Relaxed structures from a DFT study of these cases:
- a 2-atom Cu cluster on hydroxylated monoclinic HfO2(-111), with 2.3 terminal OH and 2.3 bridging OH per nm²
- a single Cu adatom on hydroxylated monoclinic HfO2(-111), with 2.3 terminal OH and 2.3 bridging OH per nm²
- a 3-atom Cu cluster on hydroxylated monoclinic HfO2(-111), with 2.3 terminal OH and 2.3 bridging OH per nm²
- a 4-atom Cu cluster on hydroxylated monoclinic HfO2(-111), with 2.3 terminal OH and 2.3 bridging OH per nm²
- a 5-atom Cu cluster on hydroxylated monoclinic HfO2(-111), with 2.3 terminal OH and 2.3 bridging OH per nm²
- a 6-atom Cu cluster on hydroxylated monoclinic HfO2(-111), with 2.3 terminal OH and 2.3 bridging OH per nm²

They can include metastable forms and reference structures, such as a clean host or a free molecule. Learned potentials proposed many of the starting structures, and made any amorphous part.

A slab (Cu4H12Hf36O78), relaxed in r2SCAN+rVV10 with the first 45 atoms held:
130
Lattice="11.8704 0 0 -4.9449 11.0328 0 0 0 29.8" pbc="T T F"
H 5.752 0.768 2.002
H 0.146 4.445 2.002
H 6.412 8.123 2.002
O 6.536 0.736 2.554
O 0.931 4.414 2.554
O 7.197 8.091 2.554
H 7.313 2.318 2.788
H 1.708 5.995 2.788
H -3.897 9.673 2.788
O 7.826 3.063 3.194
O 2.221 6.74 3.194
O -3.384 10.418 3.194
O 10.59 0.437 3.717
O 4.985 4.115 3.717
O -0.62 7.792 3.717
O 4.18 0.523 3.891
O -1.425 4.201 3.891
O 4.84 7.878 3.891
O 1.743 1.993 4.308
Hf 9.5 2.306 4.263
O 8.008 5.67 4.308
Hf 3.895 5.984 4.263
O 2.403 9.348 4.308
Hf -1.71 9.662 4.263
Hf 6.26 0.164 4.484
O 8.253 0.694 4.527
Hf 3.756 2.563 4.467
Hf 0.655 3.842 4.484
O 2.648 4.372 4.527
Hf -1.849 6.241 4.467
Hf 6.92 7.519 4.484
O -2.957 8.05 4.527
Hf 4.416 9.918 4.467
Hf 0.508 0.409 4.787
Hf 6.773 4.087 4.787
Hf 1.168 7.764 4.787
O 5.818 2.115 5.187
O 0.212 5.793 5.187
O 6.478 9.47 5.187
O -0.556 2.245 5.378
O 5.71 5.923 5.378
O 0.105 9.6 5.378
O 8.502 3.201 5.728
O 2.897 6.879 5.728
O -2.708 10.556 5.728
O 3.696 2.768 6.434
O -1.9 6.447 6.432
O 4.358 10.123 6.434
O 6.616 0.147 6.79
O 1.015 3.825 6.797
O 7.27 7.508 6.785
O 0.201 0.298 6.937
O 6.468 3.977 6.949
O 0.869 7.654 6.942
Hf 5.486 1.981 7.297
Hf -0.109 5.656 7.296
Hf 6.152 9.332 7.294
Hf -0.268 2.277 7.546
Hf 0.392 9.633 7.546
O 4.222 0.406 7.609
O -1.378 4.09 7.608
Hf 5.994 5.964 7.582
O 4.878 7.771 7.605
O 9.622 1.681 7.67
Hf 8.513 3.499 7.741
O 4.025 5.355 7.704
O -1.582 9.039 7.675
Hf 2.915 7.169 7.755
Hf -2.701 10.847 7.75
Hf 8.363 0.117 7.98
Hf 2.765 3.782 8.004
Hf -2.85 7.481 7.975
O 8.049 5.483 8.331
O 1.763 1.788 8.357
O 2.436 9.148 8.361
O 7.236 1.952 8.512
O 1.64 5.631 8.514
O -3.983 9.307 8.504
O -1.055 6.686 8.837
O 4.528 2.949 8.852
O 5.208 10.361 8.851
O -0.301 2.507 9.583
O 6.005 6.275 9.598
O 0.39 9.903 9.582
O 8.837 3.52 9.894
O -2.411 10.857 9.914
O 3.21 7.22 9.965
O 8.022 0.002 10.085
O 2.409 3.632 10.104
O -3.163 7.353 10.075
Hf 1.462 1.671 10.507
Hf 7.737 5.375 10.463
Hf 2.135 9.037 10.502
O -0.01 5.064 10.699
O 5.626 1.362 10.812
Hf 7.604 1.958 10.75
Hf 4.483 3.136 10.849
O 6.511 3.772 10.846
Hf 1.967 5.612 10.789
Hf -1.117 6.889 10.799
O 6.254 8.776 10.793
Hf -3.62 9.281 10.821
Hf 5.154 10.597 10.811
O 0.24 0.1 11.019
Hf -1.256 3.481 11.038
O 0.89 7.455 10.978
Hf -0.616 10.8 11.047
Hf 5.001 7.227 11.146
O 4.09 5.2 11.251
O 9.617 1.579 11.446
O -1.538 8.922 11.423
O 3.244 1.591 11.572
O -2.329 5.335 11.554
O 3.912 9.093 11.569
O 6.78 6.364 12.049
O 0.416 2.717 12.1
O 1.071 10.035 12.128
H 0.938 3.45 12.514
H 7.257 7.07 12.55
H 1.568 10.73 12.59
O 1.688 5.059 12.71
O 7.284 1.735 12.846
O -3.873 8.696 12.751
Cu 4.728 4.99 13.011
H 8.115 1.669 13.328
H -3.08 8.678 13.293
H 2.365 5.176 13.391
Cu 6.037 3.081 13.565
Cu 4.513 7.034 14.075
Cu 5.405 4.828 15.077

A slab (Cu4H12Hf36O78), relaxed in PBEsol with the first 45 atoms held:
130
Lattice="11.8704 0 0 -4.9449 11.0328 0 0 0 29.8" pbc="T T F"
H 5.752 0.768 2.002
H 0.146 4.445 2.002
H 6.412 8.123 2.002
O 6.536 0.736 2.554
O 0.931 4.414 2.554
O 7.197 8.091 2.554
H 7.313 2.318 2.788
H 1.708 5.995 2.788
H -3.897 9.673 2.788
O 7.826 3.063 3.194
O 2.221 6.74 3.194
O -3.384 10.418 3.194
O 10.59 0.437 3.717
O 4.985 4.115 3.717
O -0.62 7.792 3.717
O 4.18 0.523 3.891
O -1.425 4.201 3.891
O 4.84 7.878 3.891
O 1.743 1.993 4.308
Hf 9.5 2.306 4.263
O 8.008 5.67 4.308
Hf 3.895 5.984 4.263
O 2.403 9.348 4.308
Hf -1.71 9.662 4.263
Hf 6.26 0.164 4.484
O 8.253 0.694 4.527
Hf 3.756 2.563 4.467
Hf 0.655 3.842 4.484
O 2.648 4.372 4.527
Hf -1.849 6.241 4.467
Hf 6.92 7.519 4.484
O -2.957 8.05 4.527
Hf 4.416 9.918 4.467
Hf 0.508 0.409 4.787
Hf 6.773 4.087 4.787
Hf 1.168 7.764 4.787
O 5.818 2.115 5.187
O 0.212 5.793 5.187
O 6.478 9.47 5.187
O -0.556 2.245 5.378
O 5.71 5.923 5.378
O 0.105 9.6 5.378
O 8.502 3.201 5.728
O 2.897 6.879 5.728
O -2.708 10.556 5.728
O 3.701 2.781 6.428
O -1.894 6.473 6.437
O 4.374 10.157 6.432
O 6.614 0.157 6.805
O 1.018 3.845 6.793
O 7.287 7.511 6.781
O 0.202 0.295 6.941
O 6.475 3.983 6.939
O 0.871 7.659 6.95
Hf 5.48 1.978 7.299
Hf -0.111 5.658 7.286
Hf 6.157 9.329 7.283
Hf -0.266 2.291 7.531
Hf 6.002 5.971 7.533
O 4.869 7.772 7.531
O 4.213 0.405 7.592
O -1.389 4.093 7.554
Hf 0.394 9.651 7.594
O 9.639 1.678 7.715
Hf 8.511 3.496 7.742
O 4.03 5.373 7.726
Hf 2.901 7.19 7.744
O -1.579 9.027 7.711
Hf -2.7 10.834 7.758
Hf 8.36 0.119 7.996
Hf 2.774 3.801 7.997
Hf -2.851 7.479 8.005
O 1.749 1.793 8.334
O 8.042 5.478 8.338
O 2.443 9.168 8.341
O 7.243 1.961 8.511
O 1.623 5.646 8.542
O -3.985 9.294 8.522
O 4.516 2.946 8.833
O -1.067 6.621 8.871
O 5.19 10.274 8.869
O 6.073 6.431 9.528
O -0.276 2.644 9.561
O 0.421 9.937 9.619
O 8.856 3.542 9.902
O 3.211 7.247 9.899
O -2.393 10.859 9.916
O 8.048 0.023 10.102
O 2.412 3.699 10.078
O -3.189 7.349 10.115
Hf 1.448 1.677 10.441
Hf 7.771 5.395 10.463
Hf 2.129 9.052 10.496
O 6.496 3.838 10.707
Hf 7.619 1.996 10.762
Hf 4.507 3.254 10.841
Hf 2.029 5.628 10.771
Hf -1.095 6.883 10.823
Hf -3.546 9.319 10.837
Hf 5.158 10.574 10.815
O 0.222 0.12 10.89
O 5.664 1.426 10.889
O 0.05 5.073 10.976
Hf 5.023 7.198 11.009
O 0.943 7.427 11.027
O 6.336 8.782 11.023
Hf -1.253 3.472 11.07
Hf -0.62 10.898 11.17
O 4.082 5.32 11.299
O -1.504 8.851 11.322
O 9.654 1.557 11.434
O 3.24 1.7 11.367
O -2.335 5.331 11.556
O 3.932 9.03 11.558
O 0.428 2.641 12.104
O 6.577 6.224 12.111
O 1.152 10.031 12.078
H 1.031 3.332 12.478
H 6.245 5.457 12.631
O 7.515 2.498 12.81
O 2.074 4.958 12.844
O -3.546 9.269 12.919
H 1.123 9.834 13.026
H 8.17 2.089 13.398
Cu 5.734 2.923 13.405
Cu 3.642 3.899 13.404
H 7.475 9.366 13.378
Cu -2.09 10.469 13.381
Cu 3.898 1.472 13.545
H 1.342 5.162 13.451

A slab (Cu4H12Hf36O78), relaxed in rev-vdW-DF2 with the first 45 atoms held:
130
Lattice="11.8704 0 0 -4.9449 11.0328 0 0 0 29.8" pbc="T T F"
H 5.752 0.768 2.002
H 0.146 4.445 2.002
H 6.412 8.123 2.002
O 6.536 0.736 2.554
O 0.931 4.414 2.554
O 7.197 8.091 2.554
H 7.313 2.318 2.788
H 1.708 5.995 2.788
H -3.897 9.673 2.788
O 7.826 3.063 3.194
O 2.221 6.74 3.194
O -3.384 10.418 3.194
O 10.59 0.437 3.717
O 4.985 4.115 3.717
O -0.62 7.792 3.717
O 4.18 0.523 3.891
O -1.425 4.201 3.891
O 4.84 7.878 3.891
O 1.743 1.993 4.308
Hf 9.5 2.306 4.263
O 8.008 5.67 4.308
Hf 3.895 5.984 4.263
O 2.403 9.348 4.308
Hf -1.71 9.662 4.263
Hf 6.26 0.164 4.484
O 8.253 0.694 4.527
Hf 3.756 2.563 4.467
Hf 0.655 3.842 4.484
O 2.648 4.372 4.527
Hf -1.849 6.241 4.467
Hf 6.92 7.519 4.484
O -2.957 8.05 4.527
Hf 4.416 9.918 4.467
Hf 0.508 0.409 4.787
Hf 6.773 4.087 4.787
Hf 1.168 7.764 4.787
O 5.818 2.115 5.187
O 0.212 5.793 5.187
O 6.478 9.47 5.187
O -0.556 2.245 5.378
O 5.71 5.923 5.378
O 0.105 9.6 5.378
O 8.502 3.201 5.728
O 2.897 6.879 5.728
O -2.708 10.556 5.728
O 3.696 2.778 6.444
O 4.368 10.151 6.447
O -1.9 6.467 6.452
O 6.617 0.155 6.82
O 1.022 3.842 6.809
O 7.29 7.508 6.797
O 0.199 0.291 6.96
O 6.47 3.977 6.958
O 0.866 7.655 6.969
Hf 5.481 1.981 7.321
Hf -0.109 5.66 7.308
Hf 6.157 9.331 7.304
O 4.212 0.403 7.618
Hf -0.267 2.287 7.558
O -1.389 4.091 7.584
Hf 6.001 5.966 7.558
O 4.869 7.77 7.561
Hf 0.393 9.647 7.623
O 9.635 1.67 7.725
O 4.028 5.362 7.74
O -1.58 9.018 7.725
Hf 8.51 3.49 7.761
Hf 2.899 7.183 7.763
Hf -2.701 10.829 7.777
Hf 8.357 0.107 8.025
Hf 2.77 3.789 8.029
Hf -2.852 7.466 8.032
O 1.752 1.787 8.367
O 8.044 5.47 8.37
O 2.44 9.162 8.373
O 7.237 1.954 8.555
O 1.618 5.639 8.58
O -3.989 9.289 8.56
O 4.518 2.936 8.882
O -1.06 6.619 8.912
O 5.194 10.274 8.907
O -0.286 2.62 9.605
O 6.059 6.401 9.572
O 0.409 9.928 9.666
O 8.859 3.532 9.941
O 3.211 7.241 9.936
O -2.384 10.852 9.958
O 8.04 0.007 10.148
O 2.406 3.684 10.129
O -3.189 7.337 10.158
Hf 1.453 1.667 10.49
Hf 7.768 5.383 10.514
Hf 2.126 9.047 10.547
Hf 7.614 1.982 10.819
O 6.491 3.826 10.772
Hf 2.025 5.619 10.834
Hf 4.497 3.239 10.9
Hf -1.099 6.871 10.88
Hf -3.553 9.304 10.886
Hf 5.156 10.561 10.869
O 0.224 0.108 10.953
O 5.657 1.408 10.953
O 0.044 5.054 11.008
O 6.33 8.762 11.04
Hf -1.258 3.455 11.131
Hf 5.016 7.182 11.068
O 0.94 7.422 11.098
Hf -0.627 10.881 11.247
O 4.08 5.3 11.355
O -1.501 8.844 11.386
O 9.652 1.537 11.494
O 3.227 1.687 11.463
O -2.344 5.317 11.634
O 3.926 9.014 11.636
O 0.42 2.613 12.179
O 6.595 6.237 12.181
O 1.163 10.029 12.16
H 1.018 3.277 12.594
H 6.309 5.5 12.761
O 7.533 2.489 12.879
O 2.066 5.006 12.927
O -3.568 9.215 12.974
H 1.118 9.736 13.083
H 7.452 9.262 13.441
H 8.184 2.064 13.461
Cu 5.745 2.93 13.532
Cu 3.637 3.905 13.541
H 1.322 5.204 13.519
Cu -2.101 10.433 13.515
Cu 3.905 1.44 13.74

A slab (Cu4H12Hf36O78), relaxed in PBEsol with the first 45 atoms held:
130
Lattice="11.8704 0 0 -4.9449 11.0328 0 0 0 29.8" pbc="T T F"
H 5.752 0.768 2.002
H 0.146 4.445 2.002
H 6.412 8.123 2.002
O 6.536 0.736 2.554
O 0.931 4.414 2.554
O 7.197 8.091 2.554
H 7.313 2.318 2.788
H 1.708 5.995 2.788
H -3.897 9.673 2.788
O 7.826 3.063 3.194
O 2.221 6.74 3.194
O -3.384 10.418 3.194
O 10.59 0.437 3.717
O 4.985 4.115 3.717
O -0.62 7.792 3.717
O 4.18 0.523 3.891
O -1.425 4.201 3.891
O 4.84 7.878 3.891
O 1.743 1.993 4.308
Hf 9.5 2.306 4.263
O 8.008 5.67 4.308
Hf 3.895 5.984 4.263
O 2.403 9.348 4.308
Hf -1.71 9.662 4.263
Hf 6.26 0.164 4.484
O 8.253 0.694 4.527
Hf 3.756 2.563 4.467
Hf 0.655 3.842 4.484
O 2.648 4.372 4.527
Hf -1.849 6.241 4.467
Hf 6.92 7.519 4.484
O -2.957 8.05 4.527
Hf 4.416 9.918 4.467
Hf 0.508 0.409 4.787
Hf 6.773 4.087 4.787
Hf 1.168 7.764 4.787
O 5.818 2.115 5.187
O 0.212 5.793 5.187
O 6.478 9.47 5.187
O -0.556 2.245 5.378
O 5.71 5.923 5.378
O 0.105 9.6 5.378
O 8.502 3.201 5.728
O 2.897 6.879 5.728
O -2.708 10.556 5.728
O 3.698 2.773 6.432
O -1.898 6.452 6.43
O 4.361 10.13 6.434
O 6.616 0.149 6.791
O 1.015 3.828 6.798
O 7.269 7.512 6.786
O 0.205 0.299 6.934
O 6.473 3.98 6.946
O 0.875 7.656 6.939
Hf 5.485 1.978 7.29
Hf -0.11 5.652 7.288
Hf 6.151 9.33 7.287
Hf -0.265 2.281 7.543
Hf 0.396 9.636 7.544
O 4.22 0.406 7.599
O -1.38 4.091 7.597
Hf 5.997 5.969 7.582
O 4.875 7.773 7.596
O 9.624 1.684 7.676
Hf 8.509 3.501 7.743
O 4.026 5.359 7.71
O -1.581 9.042 7.681
Hf 2.912 7.17 7.756
Hf -2.705 10.849 7.75
Hf 8.365 0.123 7.984
Hf 2.769 3.787 8.006
Hf -2.848 7.487 7.976
O 8.044 5.486 8.335
O 1.756 1.789 8.359
O 2.431 9.149 8.364
O 7.237 1.952 8.51
O 1.64 5.632 8.515
O -3.983 9.308 8.504
O 4.531 2.95 8.843
O -1.053 6.684 8.831
O 5.208 10.357 8.848
O -0.303 2.525 9.579
O 6.003 6.29 9.596
O 0.388 9.91 9.579
O 8.834 3.523 9.895
O -2.414 10.861 9.913
O 3.209 7.225 9.967
O 8.029 0.007 10.084
O 2.415 3.636 10.097
O -3.155 7.362 10.067
Hf 1.458 1.68 10.509
Hf 7.733 5.385 10.467
Hf 2.134 9.041 10.504
Hf 7.608 1.965 10.743
O -0.006 5.078 10.709
O 5.626 1.37 10.806
Hf 4.481 3.133 10.842
O 6.514 3.777 10.85
Hf 1.972 5.619 10.778
Hf -1.117 6.892 10.79
O 6.256 8.79 10.802
Hf -3.615 9.289 10.807
Hf 5.152 10.6 10.806
O 0.24 0.107 11.022
Hf -1.25 3.486 11.04
O 0.893 7.46 10.988
Hf -0.613 10.803 11.046
O 4.09 5.206 11.245
Hf 5.009 7.232 11.155
O -1.539 8.931 11.424
O 9.613 1.588 11.453
O -2.325 5.345 11.541
O 3.247 1.594 11.562
O 3.916 9.094 11.566
O 6.794 6.395 12.043
O 0.426 2.742 12.088
O 1.079 10.056 12.121
H 0.962 3.518 12.476
H 7.29 7.156 12.504
H 1.577 10.796 12.546
O 1.698 4.988 12.687
O -3.864 8.627 12.724
O 7.267 1.67 12.836
Cu 4.745 4.941 12.98
H -3.041 8.581 13.237
H 8.12 1.617 13.305
H 2.422 5.056 13.346
Cu 6.045 3.032 13.536
Cu 4.532 6.97 14.071
Cu 5.428 4.783 15.047

A slab (Cu4H12Hf36O78), relaxed in rev-vdW-DF2 with the first 45 atoms held:
130
Lattice="11.8704 0 0 -4.9449 11.0328 0 0 0 29.8" pbc="T T F"
H 5.752 0.768 2.002
H 0.146 4.445 2.002
H 6.412 8.123 2.002
O 6.536 0.736 2.554
O 0.931 4.414 2.554
O 7.197 8.091 2.554
H 7.313 2.318 2.788
H 1.708 5.995 2.788
H -3.897 9.673 2.788
O 7.826 3.063 3.194
O 2.221 6.74 3.194
O -3.384 10.418 3.194
O 10.59 0.437 3.717
O 4.985 4.115 3.717
O -0.62 7.792 3.717
O 4.18 0.523 3.891
O -1.425 4.201 3.891
O 4.84 7.878 3.891
O 1.743 1.993 4.308
Hf 9.5 2.306 4.263
O 8.008 5.67 4.308
Hf 3.895 5.984 4.263
O 2.403 9.348 4.308
Hf -1.71 9.662 4.263
Hf 6.26 0.164 4.484
O 8.253 0.694 4.527
Hf 3.756 2.563 4.467
Hf 0.655 3.842 4.484
O 2.648 4.372 4.527
Hf -1.849 6.241 4.467
Hf 6.92 7.519 4.484
O -2.957 8.05 4.527
Hf 4.416 9.918 4.467
Hf 0.508 0.409 4.787
Hf 6.773 4.087 4.787
Hf 1.168 7.764 4.787
O 5.818 2.115 5.187
O 0.212 5.793 5.187
O 6.478 9.47 5.187
O -0.556 2.245 5.378
O 5.71 5.923 5.378
O 0.105 9.6 5.378
O 8.502 3.201 5.728
O 2.897 6.879 5.728
O -2.708 10.556 5.728
O 3.693 2.77 6.449
O -1.905 6.448 6.446
O 4.354 10.123 6.448
O 6.619 0.147 6.806
O 1.018 3.825 6.814
O 7.272 7.507 6.802
O 0.202 0.295 6.952
O 6.469 3.975 6.966
O 0.871 7.651 6.958
Hf 5.485 1.98 7.313
Hf -0.11 5.655 7.311
Hf 6.152 9.331 7.309
O 4.219 0.405 7.629
Hf -0.266 2.276 7.572
O -1.381 4.089 7.63
Hf 5.996 5.963 7.611
O 4.875 7.77 7.63
Hf 0.395 9.632 7.571
O 9.621 1.675 7.685
O 4.024 5.348 7.721
O -1.583 9.033 7.692
Hf 8.507 3.493 7.761
Hf 2.909 7.162 7.774
Hf -2.707 10.841 7.77
Hf 8.362 0.111 8.013
Hf 2.764 3.776 8.038
Hf -2.852 7.476 8.008
O 1.76 1.783 8.393
O 8.046 5.478 8.368
O 2.433 9.142 8.395
O 7.232 1.946 8.548
O -3.987 9.302 8.539
O 1.636 5.625 8.551
O 4.534 2.944 8.89
O -1.051 6.681 8.874
O 5.213 10.354 8.889
O -0.308 2.5 9.623
O 5.993 6.264 9.642
O 0.38 9.894 9.622
O 8.838 3.513 9.933
O 3.214 7.211 10.007
O -2.409 10.851 9.954
O -3.163 7.349 10.121
O 3.079 11.027 10.131
O 2.413 3.626 10.152
Hf 7.734 5.369 10.514
Hf 2.136 9.029 10.55
Hf 1.463 1.665 10.557
O -0.01 5.054 10.742
Hf 7.606 1.951 10.81
Hf 1.967 5.606 10.846
Hf -1.118 6.878 10.849
O 6.255 8.765 10.844
O 5.625 1.355 10.862
Hf 4.484 3.129 10.9
O 6.511 3.767 10.915
Hf -3.617 9.275 10.883
Hf 5.153 10.587 10.861
O 0.89 7.45 11.039
O 0.241 0.095 11.083
Hf -1.257 3.469 11.1
Hf -0.615 10.789 11.108
Hf 5 7.214 11.218
O 4.084 5.194 11.342
O 9.616 1.571 11.514
O -1.539 8.913 11.49
O 3.244 1.583 11.641
O -2.331 5.325 11.621
O 3.91 9.081 11.637
O 6.786 6.359 12.116
O 0.42 2.711 12.165
O 1.076 10.025 12.194
H 0.943 3.459 12.583
H 7.274 7.082 12.611
H 1.58 10.727 12.66
O 1.667 5.054 12.779
O -3.876 8.68 12.822
O 7.28 1.691 12.916
Cu 4.719 4.954 13.121
H 8.122 1.628 13.403
H -3.075 8.661 13.372
H 2.348 5.175 13.469
Cu 6.031 3.026 13.703
Cu 4.505 7.038 14.179
Cu 5.405 4.81 15.217

A slab (Cu5H12Hf36O78, net moment 1 μB), relaxed in r2SCAN+rVV10 with the first 45 atoms held:
131
Lattice="11.8704 0 0 -4.9449 11.0328 0 0 0 29.8" pbc="T T F"
H 5.752 0.768 2.002
H 0.146 4.445 2.002
H 6.412 8.123 2.002
O 6.536 0.736 2.554
O 0.931 4.414 2.554
O 7.197 8.091 2.554
H 7.313 2.318 2.788
H 1.708 5.995 2.788
H -3.897 9.673 2.788
O 7.826 3.063 3.194
O 2.221 6.74 3.194
O -3.384 10.418 3.194
O 10.59 0.437 3.717
O 4.985 4.115 3.717
O -0.62 7.792 3.717
O 4.18 0.523 3.891
O -1.425 4.201 3.891
O 4.84 7.878 3.891
O 1.743 1.993 4.308
Hf 9.5 2.306 4.263
O 8.008 5.67 4.308
Hf 3.895 5.984 4.263
O 2.403 9.348 4.308
Hf -1.71 9.662 4.263
Hf 6.26 0.164 4.484
O 8.253 0.694 4.527
Hf 3.756 2.563 4.467
Hf 0.655 3.842 4.484
O 2.648 4.372 4.527
Hf -1.849 6.241 4.467
Hf 6.92 7.519 4.484
O -2.957 8.05 4.527
Hf 4.416 9.918 4.467
Hf 0.508 0.409 4.787
Hf 6.773 4.087 4.787
Hf 1.168 7.764 4.787
O 5.818 2.115 5.187
O 0.212 5.793 5.187
O 6.478 9.47 5.187
O -0.556 2.245 5.378
O 5.71 5.923 5.378
O 0.105 9.6 5.378
O 8.502 3.201 5.728
O 2.897 6.879 5.728
O -2.708 10.556 5.728
O 3.694 2.772 6.433
O -1.9 6.455 6.434
O 4.367 10.143 6.433
O 6.611 0.155 6.802
O 1.019 3.831 6.79
O 7.28 7.503 6.783
O 0.203 0.298 6.944
O 6.472 3.981 6.94
O 0.864 7.656 6.95
Hf 5.479 1.986 7.309
Hf -0.102 5.653 7.288
Hf 6.151 9.333 7.291
Hf -0.267 2.288 7.535
Hf 5.996 5.961 7.543
O 4.216 0.406 7.606
O -1.384 4.09 7.571
O 4.878 7.772 7.576
Hf 0.389 9.643 7.585
O 9.636 1.68 7.698
Hf 8.516 3.497 7.744
O 4.025 5.368 7.695
Hf 2.903 7.178 7.746
O -1.584 9.023 7.692
Hf -2.693 10.84 7.754
Hf 8.358 0.122 7.986
Hf 2.773 3.799 8.008
Hf -2.85 7.465 7.985
O 8.043 5.471 8.345
O 2.442 9.164 8.337
O 1.755 1.793 8.35
O 7.242 1.963 8.517
O 1.625 5.638 8.523
O -3.984 9.297 8.512
O 4.535 2.982 8.843
O -1.068 6.62 8.857
O 5.196 10.322 8.858
O -0.273 2.628 9.575
O 6.033 6.317 9.559
O 0.391 9.898 9.619
O 8.847 3.532 9.914
O 3.22 7.222 9.903
O -2.402 10.842 9.911
O 8.041 0.007 10.096
O 2.42 3.698 10.103
O -3.184 7.344 10.093
Hf 1.455 1.676 10.457
Hf 7.757 5.381 10.481
Hf 2.137 9.039 10.476
O 5.634 1.379 10.809
Hf 7.589 1.962 10.784
Hf 2.025 5.63 10.813
Hf -1.088 6.88 10.806
Hf -3.58 9.306 10.781
Hf 5.147 10.574 10.815
O 0.219 0.107 10.923
Hf 4.515 3.237 10.868
O 6.523 3.812 10.851
O 6.3 8.783 10.865
O 0.045 5.07 10.951
Hf 5.021 7.191 11.029
O 0.918 7.446 10.953
Hf -1.266 3.472 11.062
Hf -0.616 10.835 11.172
O 4.118 5.304 11.337
O 3.256 1.653 11.355
O -1.525 8.846 11.361
O 9.618 1.579 11.463
O -2.347 5.343 11.58
O 3.933 9.027 11.56
O 0.384 2.64 12.103
O 6.681 6.364 12.113
O 1.178 9.992 12.099
H 7.173 7.043 12.601
H 1.644 10.63 12.657
O 7.208 1.845 12.858
H 0.489 2.085 12.896
O 2.111 5.368 12.882
O -3.727 9.015 12.879
H -2.923 8.566 13.175
Cu 3.619 4.104 13.308
H 1.289 5.202 13.351
Cu -2.927 10.784 13.427
Cu 3.065 1.845 13.511
H 7.957 1.881 13.461
Cu 5.368 2.438 13.461
Cu 4.327 0.004 13.952

A slab (Cu5H12Hf36O78, net moment 1 μB), relaxed in r2SCAN+rVV10 with the first 45 atoms held:
131
Lattice="11.8704 0 0 -4.9449 11.0328 0 0 0 29.8" pbc="T T F"
H 5.752 0.768 2.002
H 0.146 4.445 2.002
H 6.412 8.123 2.002
O 6.536 0.736 2.554
O 0.931 4.414 2.554
O 7.197 8.091 2.554
H 7.313 2.318 2.788
H 1.708 5.995 2.788
H -3.897 9.673 2.788
O 7.826 3.063 3.194
O 2.221 6.74 3.194
O -3.384 10.418 3.194
O 10.59 0.437 3.717
O 4.985 4.115 3.717
O -0.62 7.792 3.717
O 4.18 0.523 3.891
O -1.425 4.201 3.891
O 4.84 7.878 3.891
O 1.743 1.993 4.308
Hf 9.5 2.306 4.263
O 8.008 5.67 4.308
Hf 3.895 5.984 4.263
O 2.403 9.348 4.308
Hf -1.71 9.662 4.263
Hf 6.26 0.164 4.484
O 8.253 0.694 4.527
Hf 3.756 2.563 4.467
Hf 0.655 3.842 4.484
O 2.648 4.372 4.527
Hf -1.849 6.241 4.467
Hf 6.92 7.519 4.484
O -2.957 8.05 4.527
Hf 4.416 9.918 4.467
Hf 0.508 0.409 4.787
Hf 6.773 4.087 4.787
Hf 1.168 7.764 4.787
O 5.818 2.115 5.187
O 0.212 5.793 5.187
O 6.478 9.47 5.187
O -0.556 2.245 5.378
O 5.71 5.923 5.378
O 0.105 9.6 5.378
O 8.502 3.201 5.728
O 2.897 6.879 5.728
O -2.708 10.556 5.728
O 3.721 2.78 6.443
O -1.899 6.471 6.426
O 4.349 10.132 6.434
O 6.631 0.173 6.817
O 1.017 3.828 6.789
O 7.269 7.517 6.78
O 0.857 7.654 6.938
O 0.201 0.306 6.951
O 6.473 3.961 6.957
Hf 5.504 1.98 7.305
Hf -0.112 5.659 7.291
Hf 6.138 9.338 7.295
O -1.393 4.098 7.547
Hf 5.996 5.961 7.54
Hf 0.39 9.645 7.542
O 4.224 0.419 7.577
Hf -0.276 2.292 7.576
O 4.878 7.75 7.587
O 9.619 1.679 7.707
Hf 8.525 3.506 7.744
O 4.028 5.339 7.697
O -1.579 9.049 7.696
Hf 2.905 7.159 7.752
Hf -2.7 10.866 7.75
Hf 8.379 0.096 8.036
Hf 2.754 3.786 7.994
Hf -2.854 7.487 7.966
O 1.779 1.807 8.345
O 8.033 5.505 8.315
O 2.4 9.134 8.349
O 1.623 5.623 8.505
O -3.979 9.323 8.505
O 7.25 1.953 8.614
O -1.081 6.666 8.839
O 5.153 10.254 8.849
O 4.558 2.93 8.896
O -0.229 2.678 9.571
O 5.996 6.226 9.579
O 0.383 9.981 9.583
O 8.842 3.63 9.864
O 3.215 7.185 9.906
O -2.376 10.903 9.91
O 2.448 3.682 10.094
O -3.197 7.384 10.072
O 3.047 10.955 10.153
Hf 1.449 1.731 10.483
Hf 7.763 5.397 10.467
Hf 2.108 9.022 10.485
O 0.229 0.123 10.819
Hf 7.69 2.003 10.773
Hf 4.526 3.219 10.849
O -0.03 5.103 10.807
Hf 1.965 5.6 10.813
Hf -1.12 6.934 10.796
O 6.264 8.717 10.829
Hf -3.615 9.34 10.754
O 0.886 7.449 10.928
Hf 5.156 10.539 10.866
O 9.755 1.515 10.976
O 6.541 3.8 10.956
O 5.719 1.428 11.08
Hf -1.316 3.535 11.126
Hf 4.999 7.1 11.062
Hf -0.586 10.854 11.076
O 4.079 5.23 11.437
O -1.6 8.957 11.423
O 3.273 1.672 11.548
O -2.356 5.464 11.57
O 3.823 8.836 11.677
O 0.396 2.695 12.109
O 6.695 6.339 12.136
O 0.995 9.916 12.11
O 8.883 3.029 12.544
H 0.909 3.415 12.551
H 7.181 7.031 12.608
O 1.714 5.043 12.745
O -3.939 9.303 12.837
H 1.555 10.412 12.765
H 8.49 3.697 13.116
Cu 9.396 1.125 13.193
H 2.501 5.018 13.295
Cu 3.997 9.9 13.295
H -3.151 9.255 13.388
Cu 6.37 10.389 13.489
Cu 7.509 0.348 14.458
Cu 4.802 10.945 15.205
